Relaxed point defects in BaZrO3 (I4/mcm)

Each is one defect in a periodic cell, named by the atoms that it adds and removes. Nearby atoms may have rearranged, and its site needn't be the most stable one. Unless it was free, the lattice is the bulk crystal's, which may come from another functional.

Zr in place of one O atom (Ba12O35Zr13, charge +6), loosely relaxed in r2SCAN:
60
Lattice="2.9727 -8.9182 -4.206 8.9182 -2.9727 4.206 -2.9727 -8.9182 4.206" pbc="T T T"
Ba 5.88 -9.073 -2.097
O 2.85 -8.938 -2.135
Ba 2.913 -6.022 -2.054
Zr 2.741 -12.11 -0.447
O 4.175 -10.704 -0.395
O 1.418 -16.248 -0.063
O 1.528 -4.582 -0.063
Zr 5.997 -11.934 0.043
O 7.314 -10.408 -0.045
Zr 2.947 -8.88 0.032
O 4.463 -7.545 -0.008
Zr 5.937 -6.004 -0.02
O 4.495 -4.502 0.008
Zr 3.068 -15.135 0.117
O 1.435 -7.506 0.119
O 7.439 -7.425 0.129
O 7.34 -13.457 0.191
O 1.63 -10.668 0.405
O 4.155 -13.238 0.459
Ba 0.127 -2.836 1.141
Ba 8.934 -11.899 2.025
Ba 2.978 -5.943 2.021
O 5.748 -17.73 2.09
O 2.892 -14.983 2.119
Ba 5.877 -14.854 2.135
O 0.104 -12.123 2.069
O 5.891 -11.698 2.116
O 8.931 -9.087 2.071
Ba 0.019 -8.992 2.111
O 3.161 -8.987 2.11
Ba 5.944 -8.92 2.088
O 5.794 -5.956 2.117
O 2.936 -3.129 2.1
Ba 5.945 -2.973 2.123
O 9.72 -15.082 2.629
Ba 3.076 -11.828 2.579
O -0.288 -5.077 2.694
O 1.544 -7.417 3.922
O -1.362 -10.323 4.022
Zr 8.896 -8.953 4.012
O 7.438 -7.424 4.038
O 7.378 -19.313 4.089
Zr 5.891 -17.851 4.119
O 7.42 -16.363 4.139
O 7.451 -13.306 4.055
Zr 5.894 -5.967 4.069
O 7.321 -4.42 4.113
O 4.491 -13.421 4.224
Zr 0.102 -11.934 4.184
Zr 5.968 -11.802 4.241
O 1.504 -10.41 4.237
Zr 3.033 -8.895 4.229
Zr 8.652 -14.796 4.319
O 4.459 -10.386 4.352
O 7.46 -10.358 4.408
O 4.491 -7.412 4.422
Ba 5.838 -14.824 6.161
O 5.957 -11.968 6.291
Ba 5.978 -8.861 6.287
Zr 5.895 -11.781 8.335

Zr in place of one O atom (Ba12O35Zr13, charge -2), loosely relaxed in r2SCAN:
60
Lattice="2.9727 -8.9182 -4.206 8.9182 -2.9727 4.206 -2.9727 -8.9182 4.206" pbc="T T T"
Zr 2.971 -8.924 -4.133
Ba 3.44 -12.11 -2.144
Zr 1.521 -10.383 -2.114
O 4.4 -7.381 -0.157
Zr 2.946 -8.926 -0.093
Zr 2.966 -14.876 0.031
O 1.453 -13.444 0.043
O 4.484 -13.39 -0.019
O 7.401 -13.401 0.018
Zr 0.028 -11.856 -0.033
Zr 5.978 -11.877 0.022
O 4.536 -10.37 0.02
O 7.46 -10.391 0.017
O 7.371 -7.47 -0.003
Zr 0.009 -5.911 0.028
O 1.608 -4.549 0.049
O 1.411 -7.449 0.089
O 1.54 -16.402 0.163
O 1.539 -10.432 0.225
Ba 3.009 -17.843 2.117
O 5.91 -17.796 2.091
O 8.791 -15.009 2.091
Ba -0.006 -14.824 2.084
O 3.072 -14.819 2.105
Ba 5.983 -14.827 2.093
O -0.029 -11.933 2.106
Ba 3.004 -11.86 2.079
O 5.873 -11.894 2.117
Ba 0.015 -8.922 2.116
O 3.041 -8.873 2.111
Ba 5.89 -8.847 2.09
O 8.945 -8.835 2.11
O -0.063 -5.993 2.129
Ba 3.035 -6.01 2.104
O 5.845 -6.015 2.066
O 3.107 -2.973 2.099
Ba 5.953 -2.959 2.122
Ba 8.638 -11.478 2.208
O 7.404 -4.403 3.963
O 7.491 -19.202 4.125
Zr 0.059 -11.87 4.15
Zr 5.986 -17.778 4.178
O 7.355 -16.261 4.212
Zr 2.982 -14.855 4.197
O 1.581 -13.314 4.155
O 7.485 -13.276 4.214
O -1.47 -10.453 4.155
O 4.377 -10.469 4.242
O 1.464 -10.351 4.152
O 7.311 -10.263 4.175
Zr 2.994 -8.901 4.18
O 4.514 -7.497 4.183
O 1.523 -7.402 4.185
O 7.531 -7.348 4.184
Zr 5.98 -5.916 4.232
O 4.523 -13.431 4.278
Zr 5.928 -11.881 4.267
Ba 5.97 -14.838 6.307
O 6.006 -11.841 6.305
Ba 5.954 -8.886 6.312

Zr in place of one O atom (Ba12O35Zr13, charge -4), loosely relaxed in r2SCAN:
60
Lattice="2.9727 -8.9182 -4.206 8.9182 -2.9727 4.206 -2.9727 -8.9182 4.206" pbc="T T T"
Ba 3.014 -11.868 -2.127
O 3.057 -8.962 -2.123
Ba 2.953 -5.976 -2.059
O 7.382 -13.415 -0.215
O 1.621 -16.636 -0.063
O 1.38 -7.564 -0.118
O 1.38 -1.616 -0.124
Zr 2.997 -14.934 -0.031
O 4.529 -13.348 -0.043
Zr 5.933 -11.892 -0.04
O 7.556 -10.531 0.016
O 1.542 -10.413 -0.026
O 4.579 -10.282 0.042
Zr 2.958 -8.943 -0.016
Zr 8.905 -8.904 0.001
O 7.237 -7.617 -0.007
Zr 0.022 -5.965 0.01
Zr 5.915 -5.969 -0.016
O 1.569 -4.566 0.037
O 4.323 -7.319 0.059
O 4.523 -4.396 0.14
Zr 1.702 -13.143 0.347
O 8.66 -14.689 1.979
O 0.122 -6.166 1.996
O 5.924 -17.887 2.099
Ba 2.968 -17.827 2.069
Ba 5.893 -14.808 2.088
O -0.019 -11.92 2.135
O 5.948 -11.896 2.089
Ba 8.91 -11.91 2.094
Ba 0.046 -8.961 2.103
O 2.977 -8.934 2.103
Ba 5.958 -8.902 2.097
O 8.861 -8.869 2.086
Ba 2.939 -5.955 2.102
O 6.051 -6.022 2.099
Ba 5.943 -2.971 2.121
O 2.92 -2.833 2.087
O 2.992 -14.953 2.171
Ba 3.119 -11.743 2.295
O 7.528 -19.224 4.248
O 7.082 -16.177 4.151
Zr 8.818 -14.835 4.158
O 4.497 -13.435 4.189
O 7.388 -13.268 4.183
Zr -0.006 -11.906 4.173
Zr 5.962 -11.864 4.235
O 4.385 -10.48 4.196
O 1.456 -10.374 4.182
O 7.334 -10.323 4.162
Zr -2.942 -8.927 4.202
Zr 2.99 -8.9 4.229
O 1.577 -7.483 4.17
O 4.525 -7.5 4.156
Zr 5.939 -5.927 4.201
O 7.332 -4.377 4.199
O 7.507 -7.357 4.294
Ba 5.94 -14.868 6.289
O 5.875 -11.882 6.295
Ba 6.037 -8.865 6.379

Zr in place of one O atom (Ba12O35Zr13, charge +3, atomic moments summing to 0.8 μB), loosely relaxed in r2SCAN:
60
Lattice="2.9727 -8.9182 -4.206 8.9182 -2.9727 4.206 -2.9727 -8.9182 4.206" pbc="T T T"
Ba 5.9 -9.036 -2.057
O 2.891 -8.879 -2.131
Ba 2.958 -5.966 -2.053
Zr 2.585 -12.36 -0.538
O 4.219 -10.662 -0.159
O 1.387 -16.241 -0.045
Zr 5.917 -11.932 0.027
O 7.332 -10.399 -0.006
Zr 2.947 -8.968 0.014
Zr 8.853 -8.949 -0.028
O 4.464 -7.533 0.033
Zr 5.93 -6.014 0.049
O 1.556 -4.537 -0.049
Zr 2.996 -15.068 0.147
O 7.385 -13.429 0.208
O 1.526 -10.549 0.166
O 1.443 -7.478 0.185
O 7.438 -7.434 0.198
O 4.361 -13.367 0.27
Ba 0.179 -2.758 1.206
O 5.771 -17.744 2.117
Ba 5.877 -14.867 2.128
O -0.102 -11.907 2.117
Ba 8.931 -11.917 2.087
O 5.889 -11.736 2.131
O 8.979 -9.076 2.131
Ba 0.014 -9.005 2.089
O 3.102 -9.007 2.126
Ba 5.938 -8.917 2.129
Ba 2.956 -5.95 2.088
O 2.996 -3.075 2.098
Ba 5.937 -2.991 2.127
O 3.01 -15.092 2.179
O 5.796 -5.907 2.162
O 9.428 -15.028 2.268
Ba 3.068 -11.86 2.42
O -0.229 -5.271 2.423
O 7.466 -13.319 4.048
O 1.522 -7.431 3.987
O 7.479 -7.389 4.002
Zr 8.875 -20.685 4.133
O 7.382 -19.301 4.082
O 1.521 -13.405 4.128
O -1.336 -10.241 4.112
Zr 8.915 -8.926 4.124
O 7.36 -4.382 4.101
O 7.399 -16.378 4.185
O 4.474 -13.41 4.226
Zr 0.113 -11.914 4.179
Zr 5.96 -11.846 4.225
O 1.546 -10.442 4.219
Zr 3.004 -8.91 4.226
Zr 5.926 -5.955 4.208
Zr 8.739 -14.871 4.286
O 4.456 -10.404 4.335
O 7.438 -10.349 4.368
O 4.494 -7.435 4.359
Ba 5.873 -14.841 6.192
O 5.99 -11.959 6.292
Ba 5.964 -8.876 6.295

Zr in place of one O atom (Ba12O35Zr13, charge +1, atomic moments summing to 0.8 μB), loosely relaxed in r2SCAN:
60
Lattice="2.9727 -8.9182 -4.206 8.9182 -2.9727 4.206 -2.9727 -8.9182 4.206" pbc="T T T"
Ba 2.977 -11.905 -2.44
O 3.05 -9.062 -2.14
Ba 5.907 -9.02 -2.111
Ba 2.961 -5.986 -2.125
O 4.405 -13.445 -0.158
O 1.426 -10.456 -0.155
O 1.498 -7.463 -0.159
Zr 2.93 -15.012 -0.149
O 7.405 -13.363 -0.139
O 4.469 -7.492 -0.091
O 1.498 -4.473 -0.128
O 1.409 -16.35 0.025
Zr 5.842 -11.946 0.01
O 7.306 -10.398 -0.032
Zr 2.923 -9.002 -0.013
Zr 8.853 -8.954 -0.018
Zr 5.906 -5.977 -0.047
O 4.255 -10.607 0.066
O 10.32 -10.475 0.09
O 4.482 -4.448 0.209
Zr 2.503 -12.357 0.575
O 8.716 -14.845 2.032
O 2.793 -14.397 1.992
O 0.499 -12.079 1.98
O 0.05 -6.124 2.02
O 5.966 -6.082 2.043
Ba 2.966 -5.94 2.04
O 2.845 -2.922 2.044
O 6.027 -17.914 2.119
Ba 5.836 -14.818 2.07
O 5.966 -12 2.128
Ba 8.899 -11.923 2.065
Ba 0.056 -9.019 2.059
O 2.883 -8.88 2.117
Ba 5.918 -8.933 2.098
O 8.765 -8.879 2.061
Ba 8.821 -5.978 2.057
Ba 5.887 -2.989 2.257
Ba 3.185 -11.692 2.989
O 4.42 -16.343 3.98
O -1.483 -10.448 3.961
Zr 8.765 -14.92 4.07
O 7.512 -10.477 4.141
Zr 8.918 -8.968 4.135
O 4.382 -7.361 4.143
Zr 5.892 -5.969 4.147
O 7.405 -4.499 4.145
Zr 0.011 -11.914 4.162
O 7.383 -7.484 4.241
Zr 8.891 -2.991 4.189
O 7.4 -16.42 4.257
O 4.525 -13.446 4.327
Zr 6.048 -11.894 4.28
O 1.423 -10.336 4.309
O 4.664 -10.203 4.276
Zr 2.964 -8.815 4.266
O 7.472 -13.353 4.436
O 1.504 -7.402 4.444
O 5.886 -11.789 6.326
Ba 5.911 -8.947 6.271

Zr in place of one O atom (Ba12O35Zr13, charge +5, atomic moments summing to 0.5 μB), loosely relaxed in r2SCAN:
60
Lattice="2.9727 -8.9182 -4.206 8.9182 -2.9727 4.206 -2.9727 -8.9182 4.206" pbc="T T T"
Ba 5.885 -9.064 -2.076
O 2.866 -8.91 -2.13
Ba 2.944 -5.984 -2.052
Zr 2.668 -12.21 -0.488
O 4.165 -10.715 -0.275
O 1.384 -16.205 -0.053
O 1.54 -4.574 -0.059
Zr 5.962 -11.927 0.042
O 7.314 -10.398 -0.023
Zr 2.953 -8.916 0.028
O 4.47 -7.549 0.004
Zr 5.937 -6.009 -0.002
Zr 3.048 -15.113 0.12
O 1.438 -7.505 0.142
O 7.35 -13.449 0.209
O 7.446 -7.423 0.176
O 1.586 -10.628 0.306
O 4.231 -13.29 0.357
Ba 0.143 -2.813 1.139
Ba 8.94 -11.901 2.043
Ba 2.96 -5.947 2.027
O 5.749 -17.732 2.101
O 2.983 -15.052 2.142
Ba 5.867 -14.865 2.139
O -0.057 -11.967 2.111
O 5.885 -11.714 2.127
O 8.962 -9.09 2.093
Ba 0.017 -9.005 2.109
O 3.14 -8.991 2.121
Ba 5.943 -8.922 2.1
O 5.774 -5.927 2.131
O 2.957 -3.113 2.107
Ba 5.947 -2.972 2.12
O 9.665 -15.087 2.525
Ba 3.077 -11.84 2.501
O -0.235 -5.15 2.577
O 1.517 -7.437 3.949
O 7.449 -13.332 4.03
Zr 8.908 -8.949 4.047
O 7.447 -7.416 4.016
Zr 8.879 -20.684 4.138
O 7.371 -19.316 4.083
Zr 5.889 -17.857 4.137
O 1.513 -13.418 4.149
O -1.337 -10.255 4.095
Zr 5.903 -5.959 4.094
O 7.329 -4.403 4.111
O 7.428 -16.377 4.156
O 4.476 -13.412 4.232
Zr 0.112 -11.916 4.195
Zr 5.963 -11.819 4.239
O 1.536 -10.434 4.234
Zr 3.026 -8.904 4.232
Zr 8.682 -14.817 4.312
O 4.462 -10.393 4.347
O 7.455 -10.364 4.39
O 4.488 -7.413 4.41
Ba 5.857 -14.828 6.166
O 5.979 -11.977 6.295
Ba 5.98 -8.863 6.284

Zr in place of one O atom (Ba12O35Zr13, charge -1, atomic moments summing to 0.8 μB), loosely relaxed in r2SCAN:
60
Lattice="2.9727 -8.9182 -4.206 8.9182 -2.9727 4.206 -2.9727 -8.9182 4.206" pbc="T T T"
Zr 2.981 -8.91 -4.143
Ba 3.442 -12.159 -2.138
Zr 1.522 -10.385 -2.121
O 4.4 -7.375 -0.168
Zr 2.976 -8.902 -0.062
Zr 2.969 -14.88 0.034
O 1.449 -13.441 0.03
O 4.478 -13.375 -0.043
O 7.392 -13.411 0.022
Zr 5.983 -11.876 0.027
O 4.552 -10.351 0.02
O 7.477 -10.407 0.04
O 7.365 -7.479 0.002
Zr 0.01 -5.907 0.034
O 1.421 -7.444 0.082
O 1.604 -4.534 0.064
O 1.545 -16.404 0.165
O 1.555 -10.434 0.159
Ba 3.018 -17.846 2.116
O 5.91 -17.799 2.094
O 8.777 -15.024 2.079
Ba -0.01 -14.815 2.085
O 3.075 -14.807 2.102
Ba 5.966 -14.83 2.099
O -0.016 -11.912 2.102
Ba 2.996 -11.858 2.077
O 5.859 -11.902 2.114
Ba 0.018 -8.921 2.117
O 3.011 -8.906 2.102
Ba 5.895 -8.848 2.088
O 8.951 -8.826 2.118
O -0.065 -6.005 2.128
Ba 3.038 -6.007 2.108
O 5.858 -6.002 2.063
O 3.11 -2.958 2.105
Ba 5.964 -2.958 2.129
Ba 8.592 -11.459 2.21
O 7.391 -4.404 4.009
O 7.503 -19.196 4.127
Zr 0.07 -11.867 4.149
Zr 5.984 -17.775 4.181
O 7.348 -16.254 4.218
Zr 2.989 -14.85 4.193
Zr 8.937 -14.835 4.167
O 1.58 -13.312 4.157
O 7.488 -13.274 4.2
O -1.469 -10.453 4.164
O 4.382 -10.468 4.246
O 1.465 -10.348 4.153
O 7.321 -10.269 4.169
Zr 2.991 -8.905 4.192
O 4.516 -7.51 4.158
O 1.533 -7.393 4.183
O 7.531 -7.344 4.203
Zr 5.96 -5.931 4.218
O 4.526 -13.436 4.27
Zr 5.919 -11.882 4.266
Ba 5.97 -14.828 6.315
O 5.991 -11.872 6.307
Ba 5.954 -8.898 6.317

Zr in place of one O atom (Ba12O35Zr13, charge -3, atomic moments summing to 0.7 μB), loosely relaxed in r2SCAN:
60
Lattice="2.9727 -8.9182 -4.206 8.9182 -2.9727 4.206 -2.9727 -8.9182 4.206" pbc="T T T"
Ba 3.013 -11.869 -2.157
O 3.054 -8.96 -2.121
Ba 2.934 -5.999 -2.057
O 7.381 -13.413 -0.202
O 1.619 -16.633 -0.063
O 1.392 -7.553 -0.13
O 1.375 -1.622 -0.107
Zr 3.005 -14.936 -0.028
O 4.517 -13.347 -0.047
Zr 5.935 -11.891 -0.035
O 7.543 -10.52 0.012
O 1.544 -10.419 -0.036
O 4.571 -10.291 0.036
Zr 2.961 -8.948 -0.013
Zr 8.901 -8.905 -0.001
O 7.249 -7.601 -0.012
Zr 0.014 -5.966 0.007
Zr 5.918 -5.966 -0.014
O 1.565 -4.561 0.034
O 4.33 -7.331 0.052
O 4.517 -4.401 0.128
Zr 1.714 -13.127 0.37
O 8.662 -14.699 1.983
O 0.122 -6.166 1.997
O 5.932 -17.89 2.098
Ba 2.969 -17.833 2.076
Ba 5.905 -14.814 2.092
O -0.025 -11.927 2.134
O 5.948 -11.898 2.088
Ba 8.905 -11.91 2.091
Ba 0.043 -8.944 2.109
O 2.969 -8.939 2.096
Ba 5.956 -8.9 2.092
O 8.871 -8.871 2.09
Ba 2.947 -5.955 2.099
O 6.039 -6.015 2.096
Ba 5.938 -2.972 2.124
O 2.922 -2.845 2.083
O 2.98 -14.945 2.162
Ba 3.141 -11.742 2.318
O 7.094 -16.183 4.147
O 7.531 -19.223 4.248
Zr 8.809 -14.827 4.157
O 4.491 -13.431 4.188
O 7.391 -13.263 4.192
Zr 0 -11.907 4.173
Zr 5.965 -11.863 4.236
O 4.395 -10.467 4.192
O 1.453 -10.38 4.177
O 7.341 -10.322 4.164
Zr -2.947 -8.928 4.196
Zr 2.995 -8.894 4.235
O 1.579 -7.48 4.176
O 4.523 -7.499 4.156
Zr 5.935 -5.928 4.198
O 7.342 -4.383 4.205
O 7.503 -7.362 4.297
Ba 5.937 -14.868 6.287
O 5.873 -11.881 6.3
Ba 6.024 -8.858 6.38

Zr in place of one Ba atom (Ba11O36Zr13, charge +2), loosely relaxed in r2SCAN:
60
Lattice="2.9727 -8.9182 -4.206 8.9182 -2.9727 4.206 -2.9727 -8.9182 4.206" pbc="T T T"
Ba 2.959 -11.834 -2.091
O 2.938 -9.044 -2.125
O 4.08 -7.019 -0.32
O 1.906 -4.841 -0.32
O 1.627 -16.533 -0.084
O 7.498 -10.515 -0.067
Zr 2.939 -8.854 -0.056
O 7.238 -7.575 -0.054
Zr 0.059 -5.97 -0.068
Zr -0.011 -17.793 0.016
Zr 2.952 -14.877 -0.023
O 7.342 -13.482 0.045
Zr 5.952 -11.881 0.017
O 1.604 -10.575 0.034
O 4.577 -10.238 -0.002
O 1.349 -1.684 -0.044
O 4.274 -13.25 0.055
O 1.258 -7.66 0.051
Zr 6.044 -5.97 0.054
Zr 2.956 -2.879 0.056
O 1.13 -13.738 0.386
O 5.914 -17.851 2.087
Ba 2.972 -17.805 2.105
O 9.014 -14.974 2.139
Ba 5.973 -14.855 2.083
O 2.717 -14.826 2.128
O 0.049 -12.155 2.133
O 5.96 -11.886 2.113
Ba 8.917 -11.889 2.072
Ba 3.093 -11.74 2.084
O 8.793 -8.973 2.076
Ba 0 -8.906 2.087
O 3.026 -8.831 2.077
Ba 2.963 -5.96 2.134
O 5.834 -5.983 2.074
O -0.008 -5.828 2.101
O 2.934 -3.1 2.074
Ba 5.977 -8.957 2.151
Zr 0.627 -14.257 2.457
O 1.602 -13.266 3.957
O 7.473 -19.283 4.129
O 7.603 -7.317 4.15
Zr 5.982 -17.85 4.214
O 7.232 -16.206 4.153
Zr 8.893 -14.888 4.205
O 4.543 -13.497 4.185
Zr 5.975 -11.884 4.233
O 4.385 -10.482 4.212
O 1.379 -10.324 4.16
O 7.351 -10.313 4.232
Zr 2.995 -8.892 4.219
O 4.551 -7.517 4.246
Zr 5.979 -5.956 4.215
O 7.324 -4.384 4.169
O 7.547 -13.326 4.265
O 1.544 -7.309 4.267
Ba 5.973 -14.867 6.308
Ba 3.003 -11.863 6.336
O 5.924 -11.934 6.303
Ba 5.941 -8.946 6.311

Zr in place of one Ba atom (Ba11O36Zr13, charge +1, atomic moments summing to 0.7 μB), loosely relaxed in r2SCAN:
60
Lattice="2.9727 -8.9182 -4.206 8.9182 -2.9727 4.206 -2.9727 -8.9182 4.206" pbc="T T T"
Ba 2.96 -11.844 -2.096
O 2.963 -9.064 -2.124
O 1.821 -4.746 -0.264
O 4.213 -7.148 -0.175
O 1.625 -16.529 -0.097
O 7.492 -10.509 -0.076
Zr 2.957 -8.836 -0.058
O 7.271 -7.558 -0.06
Zr 0.074 -5.955 -0.08
Zr -0.011 -17.789 0.018
Zr 2.964 -14.88 -0.039
O 7.34 -13.482 0.036
Zr 5.943 -11.879 0.02
O 1.595 -10.567 0.012
O 4.562 -10.267 0.016
O 1.351 -1.664 -0.042
O 4.294 -13.266 0.066
O 1.27 -7.648 0.073
Zr 6.013 -5.971 0.053
Zr 2.949 -2.909 0.062
O 1.181 -13.684 0.261
Ba 2.977 -17.807 2.122
O 5.926 -17.828 2.087
O 8.983 -14.965 2.127
O 2.723 -14.85 2.113
Ba 5.963 -14.862 2.095
O 0.05 -12.096 2.116
O 5.971 -11.877 2.111
Ba 8.925 -11.873 2.078
Ba 3.035 -11.789 2.103
O 8.751 -8.982 2.073
Ba 0.002 -8.918 2.083
O 2.993 -8.867 2.09
Ba 5.962 -8.948 2.14
Ba 2.981 -5.954 2.105
O 5.898 -5.973 2.093
O 0.014 -5.839 2.096
O 2.907 -3.074 2.094
Zr 0.625 -14.222 2.328
O 7.449 -19.306 4.089
O 1.553 -13.318 4.077
Zr 5.985 -17.843 4.215
O 7.249 -16.212 4.176
Zr 8.9 -14.865 4.192
O 4.54 -13.48 4.159
O 7.538 -13.315 4.242
Zr 5.966 -11.879 4.228
O 4.377 -10.486 4.219
O 1.383 -10.328 4.189
O 7.347 -10.311 4.242
Zr 2.989 -8.901 4.211
O 4.552 -7.519 4.221
O 7.594 -7.321 4.172
Zr 5.978 -5.952 4.212
O 7.325 -4.381 4.193
O 1.552 -7.316 4.261
Ba 5.963 -14.864 6.313
O 5.927 -11.955 6.3
Ba 2.997 -11.873 6.33
Ba 5.949 -8.946 6.301
